Relaxed structures from a DFT study of randomly placed O atoms on N sites in Mo2N (I41/amd); 12.0 per 100 lattice sites, or 36% of the N sites

They can include metastable forms, forms that only their symmetry keeps from distorting, and reference structures, such as a clean host or a free molecule. Many lattices were held, and may come from another functional. Learned potentials proposed many of the starting structures, and made any amorphous part.

A periodic cell (128 Mo, 41 N and 23 O atoms), relaxed in PBEsol with the lattice free:
192
Lattice="-6.5295 -10.5423 -4.1476 10.5527 -6.3247 -3.6236 2.5055 -6.3302 11.9297" pbc="T T T"
Mo 1.797 -14.751 -5.963
O 3.855 -14.75 -5.781
Mo 4.139 -16.908 -5.568
Mo 4.183 -12.668 -5.554
Mo -2.314 -12.612 -4.176
O -6.408 -10.534 -4.078
Mo 1.97 -12.58 -4.048
N -2.15 -10.552 -4.021
Mo -4.252 -10.511 -3.965
Mo 0.024 -14.84 -3.868
O 2.169 -14.784 -3.867
Mo -0.026 -10.494 -3.915
N 2.124 -10.539 -3.917
Mo 6.258 -8.419 -3.863
Mo 6.293 -12.639 -3.817
Mo 4.332 -14.77 -3.702
N 6.388 -14.77 -3.692
Mo 4.244 -10.523 -3.72
N 6.384 -10.53 -3.715
Mo 8.471 -10.557 -3.624
Mo -4.375 -12.69 -2.172
Mo -4.322 -8.416 -2.163
N -2.24 -12.67 -2.082
Mo -0.093 -12.678 -2.117
N -2.284 -8.436 -2.058
Mo -0.135 -8.441 -2.065
N 2.017 -12.672 -1.963
Mo 4.135 -12.656 -1.962
O 1.933 -4.214 -1.99
Mo 4.045 -4.215 -1.965
N 1.979 -16.891 -1.917
Mo 4.154 -16.886 -1.929
Mo -2.12 -10.548 -1.914
N 1.97 -8.435 -1.874
Mo 4.139 -8.423 -1.927
Mo -2.164 -6.334 -1.906
N 6.26 -16.87 -1.827
Mo 2.094 -10.537 -1.808
N 6.261 -8.431 -1.772
Mo 8.412 -8.413 -1.816
Mo 2.091 -6.392 -1.777
O 6.146 -4.161 -1.809
Mo 2.116 -14.766 -1.718
Mo 8.399 -12.665 -1.743
N 6.254 -12.648 -1.713
Mo 6.326 -6.393 -1.693
Mo 6.409 -14.747 -1.597
Mo 6.378 -10.549 -1.634
Mo -4.315 -10.553 -0.301
Mo -0.091 -14.717 -0.183
Mo -0.062 -10.58 -0.205
Mo -0.081 -6.28 -0.164
Mo 4.19 -14.783 -0.073
N -4.194 -12.657 -0.075
Mo 4.216 -6.338 -0.093
Mo -0.04 -2.175 -0.121
Mo 4.217 -18.924 0.041
O 0.118 -16.892 0.008
Mo -2.094 -12.648 0.008
N 0.07 -12.647 -0.015
Mo 4.19 -10.507 -0.033
Mo -2.103 -8.419 0.028
N 0.137 -4.231 -0.015
O 4.435 -12.653 0.142
Mo 2.129 -12.617 0.133
Mo 8.483 -10.53 0.096
O 0.104 -8.449 0.064
Mo 8.511 -6.325 0.101
Mo 2.183 -4.218 0.137
O 4.49 -4.231 0.112
Mo 2.276 -16.851 0.183
N 4.359 -16.844 0.171
Mo 2.245 -8.458 0.209
N 4.351 -8.416 0.168
Mo 6.485 -16.869 0.261
Mo 6.537 -12.634 0.349
Mo 6.431 -8.437 0.315
O 8.652 -8.437 0.319
O 8.677 -12.601 0.395
Mo 10.823 -8.489 0.452
Mo -2.218 -10.548 1.808
Mo -2.147 -14.778 1.865
N -0.029 -14.758 1.913
Mo 2.044 -14.702 1.903
Mo 2.142 -10.572 1.948
O -0.059 -10.515 1.926
Mo 2.118 -19.004 1.951
O 4.227 -14.763 2.045
Mo -4.144 -12.662 2.028
Mo 6.32 -10.544 2.044
N -0.036 -6.328 1.956
Mo 2.054 -6.301 1.95
O 4.222 -6.327 2.04
Mo 6.44 -6.329 2.042
N -0.013 -2.088 1.986
Mo 0.099 -16.875 2.129
Mo 6.359 -14.78 2.066
Mo 0.088 -12.682 2.095
N 4.225 -10.554 2.075
Mo 0.091 -4.204 2.108
N 4.264 -18.986 2.157
Mo 6.435 -18.962 2.174
O 8.45 -10.584 2.244
Mo 10.722 -10.562 2.238
Mo 0.095 -8.382 2.196
Mo 4.424 -16.935 2.269
O 8.462 -14.723 2.263
Mo 4.338 -12.625 2.267
Mo 4.386 -8.476 2.258
Mo 4.384 -4.177 2.256
Mo 8.708 -12.66 2.523
Mo 8.644 -8.403 2.456
Mo 2.165 -16.83 3.764
Mo -2.053 -12.638 3.776
Mo -2.013 -8.491 3.754
Mo 2.203 -12.672 3.854
Mo 6.453 -12.69 3.931
N -1.901 -10.529 3.878
Mo 2.234 -8.445 3.878
Mo 2.27 -4.224 3.889
Mo 6.495 -21.061 4.018
Mo 6.534 -16.857 3.989
Mo -3.998 -14.781 3.953
N -1.935 -14.755 3.957
Mo 0.178 -14.789 4.007
N 2.34 -14.792 3.988
N 2.368 -10.561 4.029
Mo 0.214 -10.532 4.047
Mo 6.477 -8.452 3.961
Mo 0.293 -6.295 4.05
N 2.382 -6.332 4.03
O 2.333 -18.958 4.073
O 6.738 -10.545 4.131
Mo 4.47 -14.773 4.159
N 6.614 -14.752 4.17
Mo 10.781 -12.714 4.153
Mo 4.411 -10.56 4.176
Mo 4.44 -6.309 4.166
Mo 4.521 -18.994 4.259
N 6.585 -18.983 4.286
Mo 8.817 -10.525 4.35
Mo 8.727 -14.826 4.369
O 10.926 -10.535 4.371
Mo 0.023 -16.869 5.835
Mo 0.199 -8.436 5.831
N -2.085 -16.868 5.886
O 2.169 -16.906 5.896
Mo 4.318 -16.828 5.94
N 2.258 -12.678 5.941
N -1.991 -12.646 5.87
Mo 0.137 -12.64 5.852
Mo 4.315 -12.683 5.956
Mo 8.606 -12.669 6.049
Mo -1.904 -10.594 5.989
N 2.251 -8.441 5.974
Mo 4.412 -8.43 5.98
N 2.215 -4.217 6.02
O 6.411 -16.886 6.111
Mo 8.708 -16.893 6.137
Mo -1.893 -14.754 6.051
Mo 2.372 -14.732 6.103
O 6.494 -12.692 6.063
Mo 2.36 -10.539 6.122
N 6.524 -8.443 6.061
Mo 2.347 -18.977 6.206
Mo 2.356 -6.322 6.152
Mo 6.652 -14.785 6.293
O 10.707 -12.631 6.278
Mo 6.635 -10.5 6.266
Mo 10.923 -14.781 6.415
Mo 10.918 -10.49 6.504
Mo 0.171 -10.553 7.745
Mo 0.236 -14.764 7.767
Mo 4.461 -10.56 7.798
Mo 4.482 -14.753 7.945
N 0.303 -12.656 7.933
N 0.306 -8.436 7.932
Mo 4.467 -6.335 7.912
Mo -1.838 -12.653 7.962
Mo 2.438 -12.663 8.031
N 4.605 -12.641 8.043
Mo 8.746 -10.587 7.968
N 8.898 -12.628 8.127
N 4.565 -8.454 8.08
Mo 2.434 -8.407 8.06
Mo 6.705 -12.606 8.199
Mo 6.627 -8.431 8.176
Mo 10.962 -12.627 8.381
N 0.206 -10.529 9.842
Mo 2.285 -10.537 9.84
Mo 2.389 -6.336 9.879
Mo 4.571 -8.389 10.186

A periodic cell (128 Mo, 41 N and 23 O atoms), relaxed in PBEsol with the lattice free:
192
Lattice="-8.4241 4.0127 -7.7981 8.4293 4.0166 -7.8012 -0.0003 -13.0465 -8.3333" pbc="T T T"
Mo -0.023 -4.855 -21.903
N 0.014 -2.726 -21.871
Mo 2.073 -5.03 -20.09
Mo -2.092 -4.948 -20.037
O 2.1 -2.869 -19.96
Mo -0.01 -6.982 -19.916
N -2.106 -2.831 -19.875
Mo -4.188 -6.976 -19.807
Mo 4.198 -6.946 -19.816
Mo -0.047 -2.696 -19.751
Mo -0.028 1.535 -19.645
Mo 4.167 -4.887 -18.206
Mo -4.22 -4.878 -18.138
Mo 0.017 -4.867 -18.11
Mo 2.097 -6.898 -17.998
N 2.127 -4.738 -18.006
Mo 0.01 -0.613 -17.986
Mo -2.077 -6.819 -17.938
N -2.1 -4.747 -17.944
N 2.106 -0.471 -17.87
Mo 0.041 3.607 -17.946
Mo -2.116 -2.64 -17.788
Mo 2.118 -2.615 -17.84
N -2.115 -0.489 -17.811
Mo 4.247 -7.044 -16.163
Mo -4.206 -6.976 -16.134
Mo -0.015 -6.992 -16.129
O 4.246 -4.908 -16.07
Mo -6.26 -8.967 -15.98
Mo -2.121 -9.007 -15.955
Mo 2.098 -8.986 -16.008
Mo 6.276 -8.994 -15.98
N -4.216 -4.869 -16.035
N 0.005 -4.85 -15.996
Mo -4.22 -2.803 -16.002
Mo 4.205 -2.758 -16.043
Mo 0.029 -2.698 -15.97
Mo -6.274 -4.736 -15.883
Mo 2.046 -4.727 -15.888
O -4.231 -0.649 -15.871
N 0.003 -0.556 -15.887
N -0.035 3.699 -15.854
Mo -2.083 -4.727 -15.848
Mo 6.314 -4.695 -15.797
O 4.246 -0.675 -15.847
Mo 2.061 -0.464 -15.758
Mo -0.014 1.584 -15.844
Mo -0.04 5.745 -15.792
Mo -2.052 -0.459 -15.71
Mo 2.118 3.784 -15.631
Mo -2.091 3.803 -15.544
Mo -6.331 -6.869 -14.29
Mo 2.141 -6.879 -14.301
Mo -2.133 -6.878 -14.188
Mo 6.326 -6.848 -14.18
Mo -0.021 -8.929 -14.078
N 4.192 -6.716 -14.078
Mo -6.347 -2.593 -14.128
Mo -2.078 -2.641 -14.112
Mo 2.113 -2.605 -14.115
Mo 6.328 -2.61 -14.09
Mo -4.176 -8.829 -14.005
Mo 4.213 -8.804 -14.033
N -4.207 -6.739 -14.033
O 0.03 -6.722 -14
Mo 4.192 -4.605 -13.951
N 4.216 -2.445 -13.969
Mo 2.075 1.614 -14.024
Mo -2.057 1.658 -13.988
Mo -4.201 -4.682 -13.936
Mo -0.017 -4.572 -13.905
N -0.01 -2.5 -13.879
O -4.204 -2.363 -13.916
Mo 2.056 5.888 -13.873
Mo 0.013 -0.372 -13.796
Mo -4.202 -0.286 -13.772
O 4.206 1.845 -13.769
O -4.206 1.881 -13.797
Mo -2.032 5.939 -13.807
Mo 4.193 -0.394 -13.749
N 0.015 1.756 -13.731
Mo 0.016 3.882 -13.741
N 0.014 6.048 -13.706
Mo 2.12 -9.023 -12.291
Mo -2.084 -8.935 -12.264
O 2.091 -6.845 -12.16
Mo -6.305 -4.755 -12.153
Mo 0.044 -10.991 -12.108
N -2.1 -6.883 -12.058
Mo -2.124 -4.688 -12.068
Mo 2.122 -4.662 -12.067
Mo 6.317 -4.694 -12.105
Mo 4.26 -6.681 -11.963
O -6.301 -2.663 -11.993
N -2.129 -2.584 -12.006
N 2.096 -2.587 -12.015
N 6.332 -2.594 -11.997
Mo -2.156 -0.499 -12.016
Mo 2.11 -0.517 -11.996
Mo 6.309 -0.528 -11.998
Mo -6.257 -0.375 -12.017
Mo -4.163 -6.713 -11.917
Mo -0.042 -6.719 -11.872
Mo 4.21 -2.499 -11.852
O -2.079 1.647 -11.852
O 6.292 1.622 -11.862
N -6.294 1.686 -11.869
O 2.112 1.659 -11.89
Mo -2.126 3.866 -11.895
Mo 2.124 3.872 -11.865
Mo -4.188 -2.446 -11.762
Mo -0.006 -2.445 -11.789
N 2.136 5.944 -11.771
N -2.108 5.917 -11.69
Mo -4.231 1.837 -11.634
Mo 4.212 1.821 -11.625
Mo 0.007 1.867 -11.635
Mo 0.052 -8.9 -10.404
Mo 2.106 -10.927 -10.194
N 2.096 -8.769 -10.199
Mo -4.231 -4.579 -10.183
Mo 0.009 -4.614 -10.186
Mo 4.216 -4.649 -10.224
Mo -2.087 -10.934 -10.133
O -2.108 -8.749 -10.133
Mo 4.186 -0.362 -10.12
Mo 0.008 -0.326 -10.056
Mo -2.112 -6.563 -9.975
Mo 2.112 -6.633 -10.027
N -2.103 -4.5 -9.964
N 2.117 -4.518 -9.962
Mo -4.208 -0.306 -10.018
Mo -6.292 -2.377 -9.877
Mo -2.094 -2.391 -9.909
Mo 2.128 -2.402 -9.916
Mo 6.283 -2.433 -9.906
N -6.337 -0.251 -9.924
N -2.098 -0.208 -9.941
N 2.14 -0.239 -9.92
O 6.326 -0.156 -9.897
Mo -4.253 3.904 -9.872
Mo 0.052 3.922 -9.938
Mo 4.206 3.95 -9.883
Mo -6.275 1.874 -9.774
N 2.106 4.027 -9.773
O -2.094 4.066 -9.765
N 6.348 4.072 -9.773
Mo -2.142 1.859 -9.727
Mo 2.142 1.886 -9.748
Mo 6.304 1.985 -9.746
N -6.321 4.007 -9.739
Mo -0.001 -11.051 -8.362
O -0.047 -8.933 -8.267
Mo -0.011 -6.787 -8.237
O 0.004 -4.696 -8.051
Mo 4.233 -2.523 -8.097
Mo -4.207 -2.43 -8.096
Mo -0.003 -2.387 -8.088
O 4.225 -0.442 -7.959
N 0.008 -0.336 -7.959
Mo -0.013 1.836 -7.959
Mo 2.101 -4.463 -7.863
Mo -2.102 -4.443 -7.865
N -4.222 -0.393 -7.904
Mo -4.188 1.791 -7.925
Mo 4.243 1.828 -7.946
Mo -2.116 -0.26 -7.829
Mo 2.06 -0.202 -7.815
N -4.215 3.899 -7.75
N -0.015 3.941 -7.842
N 4.217 3.882 -7.761
Mo 0.033 -8.643 -6.153
N 0.022 -6.497 -6.159
Mo -2.066 -2.38 -6.204
Mo 2.054 -2.318 -6.171
Mo -2.069 1.885 -6.068
Mo 2.059 1.872 -6.065
N -0.017 -2.24 -5.985
Mo 0.011 -4.385 -5.941
Mo -0.026 -0.123 -5.868
Mo 4.211 -0.03 -5.858
N -0.007 2.033 -5.872
Mo -4.207 -0.071 -5.836
O -4.211 2.063 -5.81
O 4.208 2.073 -5.821
Mo -2.139 -0.249 -4.056
Mo 2.131 -0.161 -4.038
N 2.124 1.951 -3.97
Mo 0.054 -2.189 -3.89
O -2.117 1.842 -3.922
Mo 0.012 -0.105 -2.218
O 0.004 -0.104 -0.093

A periodic cell (128 Mo, 41 N and 23 O atoms), relaxed in PBEsol with the lattice free:
192
Lattice="-8.5158 8.4338 -0.2336 1.8081 2.1155 -11.8188 -10.7711 -10.5588 -4.245" pbc="T T T"
O -17.372 -0.027 -16.252
O -13.103 -4.231 -16.072
Mo -11.076 -6.349 -14.293
Mo -15.401 -2.1 -14.308
O -13.309 2.127 -14.347
Mo -11.108 -2.118 -14.231
Mo -11.199 2.135 -14.249
N -9.018 -6.345 -14.114
Mo -6.931 -6.322 -14.132
N -13.265 -2.14 -14.146
N -8.994 -2.111 -14.073
Mo -6.833 -2.122 -14.099
Mo -13.156 -0.096 -14.127
Mo -17.408 -0.011 -14.12
O -9.135 2.121 -14.074
Mo -13.07 -4.176 -13.956
Mo -8.873 -4.218 -13.956
N -4.713 -2.153 -13.97
Mo -13.083 4.235 -13.977
Mo -8.848 -0.062 -13.919
Mo -15.23 0.034 -12.446
Mo -11.005 -4.242 -12.324
Mo -11.019 -0.001 -12.34
N -15.108 2.087 -12.281
Mo -6.814 8.446 -12.254
O -10.83 -6.33 -12.157
O -15.108 -2.119 -12.17
Mo -6.748 -0.011 -12.217
Mo -13.041 2.053 -12.179
Mo -6.751 4.2 -12.209
Mo -2.552 4.195 -12.16
Mo -11.004 4.308 -12.248
N -10.87 6.348 -12.228
Mo -6.714 -4.23 -12.128
O -10.879 -2.134 -12.085
Mo -2.5 0.015 -12.052
O -10.85 2.066 -12.146
O -6.552 6.372 -12.063
Mo -8.696 -6.301 -12.021
Mo -8.701 -2.168 -11.994
Mo -12.996 -2.08 -12.042
N -6.627 -2.105 -12.018
Mo -8.697 2.074 -11.997
N -6.642 2.124 -11.957
N -2.4 2.143 -11.99
Mo -8.818 6.377 -12.007
Mo -4.538 -2.096 -11.877
Mo -4.557 2.119 -11.909
Mo -4.454 6.339 -11.884
Mo -0.335 2.109 -11.778
Mo -13.205 -4.268 -10.365
Mo -13.098 4.14 -10.376
Mo -8.907 -8.481 -10.309
O -15.273 -0.05 -10.297
Mo -13.018 0.031 -10.337
Mo -8.828 -0.012 -10.265
O -11.081 -4.22 -10.172
Mo -8.823 -4.214 -10.187
N -10.965 -0.025 -10.238
Mo -15.11 2.132 -10.157
Mo -8.846 4.226 -10.201
Mo -4.662 4.202 -10.176
N -6.737 -0.001 -10.13
Mo -4.635 0.04 -10.082
N -11.012 4.19 -10.141
N -6.738 4.214 -10.123
Mo -10.887 6.305 -10.126
N -6.752 8.45 -10.132
Mo -10.894 -6.361 -10.016
N -6.77 -4.252 -10.021
Mo -15.096 -2.149 -10.033
Mo -10.815 -2.087 -9.952
Mo -0.36 -0.02 -9.978
Mo -10.888 2.112 -9.988
O -2.494 4.281 -10.034
Mo -6.659 -2.137 -9.928
N -2.5 -0.001 -9.94
Mo -2.442 2.041 -9.89
Mo -6.587 2.108 -9.868
Mo -6.681 6.338 -9.938
Mo -17.337 -2.116 -8.467
N -17.191 -0.013 -8.452
Mo -13.074 -6.352 -8.425
Mo -8.779 -6.406 -8.376
Mo -13.006 -2.078 -8.442
Mo -15.148 -4.3 -8.283
O -12.808 -4.21 -8.262
Mo -4.553 -2.102 -8.274
Mo -13 2.041 -8.347
Mo -8.759 6.312 -8.325
Mo -10.844 -8.444 -8.163
Mo -8.723 -2.048 -8.196
Mo -15.073 0.026 -8.162
N -12.931 -0.016 -8.232
N -8.648 0.002 -8.18
Mo -8.78 2.108 -8.176
Mo -4.456 2.173 -8.166
O -12.911 4.245 -8.245
Mo -4.54 6.28 -8.235
O -8.613 -4.289 -8.054
Mo -10.738 -4.204 -8.063
Mo -10.815 0.015 -8.133
Mo -0.333 2.138 -8.127
Mo -10.724 4.202 -8.065
N -4.358 4.226 -8.097
N -8.664 4.264 -8.095
O -8.575 8.494 -8.089
Mo -6.577 -0.024 -8.042
O -4.29 -0.036 -7.972
Mo -6.562 4.233 -8.038
Mo -6.464 8.403 -8.034
Mo -6.517 -4.223 -7.941
Mo -2.215 0.004 -7.864
Mo -2.304 4.202 -7.897
Mo -15.208 -2.192 -6.522
N -17.306 -2.118 -6.365
N -13.074 -6.323 -6.308
Mo -10.968 -6.3 -6.349
O -13.059 -2.135 -6.314
Mo -10.811 -2.117 -6.29
Mo -6.559 -2.122 -6.286
Mo -17.216 -0.076 -6.339
Mo -6.574 2.091 -6.324
O -8.833 -6.29 -6.248
Mo -6.597 -6.285 -6.193
N -4.473 -2.105 -6.183
N -13.043 2.095 -6.232
Mo -10.844 2.083 -6.224
O -8.749 6.349 -6.187
Mo -6.561 6.332 -6.25
Mo -12.966 -4.258 -6.1
N -8.728 -2.132 -6.093
Mo -2.417 -2.093 -6.127
Mo -12.856 0.044 -6.145
Mo -8.686 -0.006 -6.076
N -8.708 2.105 -6.074
N -4.496 2.092 -6.057
Mo -2.34 2.098 -6.074
Mo -12.914 4.191 -6.108
N -4.506 6.356 -6.144
N -0.217 2.114 -6.027
Mo -8.581 4.148 -5.998
Mo -4.415 4.194 -5.988
Mo -8.611 8.468 -5.964
Mo -8.598 -4.182 -5.927
Mo -4.385 0.018 -5.849
Mo -15.123 -0.056 -4.66
Mo -15.066 -4.168 -4.458
Mo -10.798 -8.402 -4.425
Mo -10.825 -4.226 -4.355
N -14.945 -2.097 -4.427
Mo -10.788 -0.024 -4.387
Mo -10.788 4.232 -4.433
N -10.667 -6.347 -4.258
Mo -17.058 -2.118 -4.287
Mo -6.563 -0.06 -4.269
O -14.941 2.038 -4.29
N -10.678 6.323 -4.28
Mo -12.761 -6.333 -4.225
Mo -6.545 -4.162 -4.244
Mo -12.827 -2.102 -4.183
N -10.713 -2.109 -4.191
N -6.476 -2.125 -4.209
Mo -12.77 2.114 -4.155
O -6.483 2.085 -4.192
Mo -6.503 4.255 -4.246
N -6.424 6.316 -4.163
Mo -8.592 -6.368 -4.122
Mo -4.322 -2.118 -4.076
Mo -2.278 -0.007 -4.141
N -10.714 2.099 -4.117
Mo -8.59 6.289 -4.06
Mo -8.617 -2.051 -4.002
Mo -8.672 2.049 -3.986
N -2.203 2.145 -3.979
Mo -4.265 2.168 -3.972
Mo -4.442 -4.196 -2.253
Mo -4.384 -0.025 -2.257
O -10.829 4.176 -2.31
Mo -8.614 4.181 -2.346
Mo -8.562 0.003 -2.236
N -6.52 -0.009 -2.176
Mo -4.406 4.258 -2.157
Mo -6.402 -2.118 -2.112
N -2.278 0.003 -2.052
Mo -0.15 0.008 -2.079
N -6.567 4.224 -2.13
Mo -6.458 6.324 -2.07
Mo -10.692 2.08 -2.018
Mo -6.466 2.12 -2.049
Mo -2.208 -2.046 -1.94
Mo -2.137 2.116 -1.893
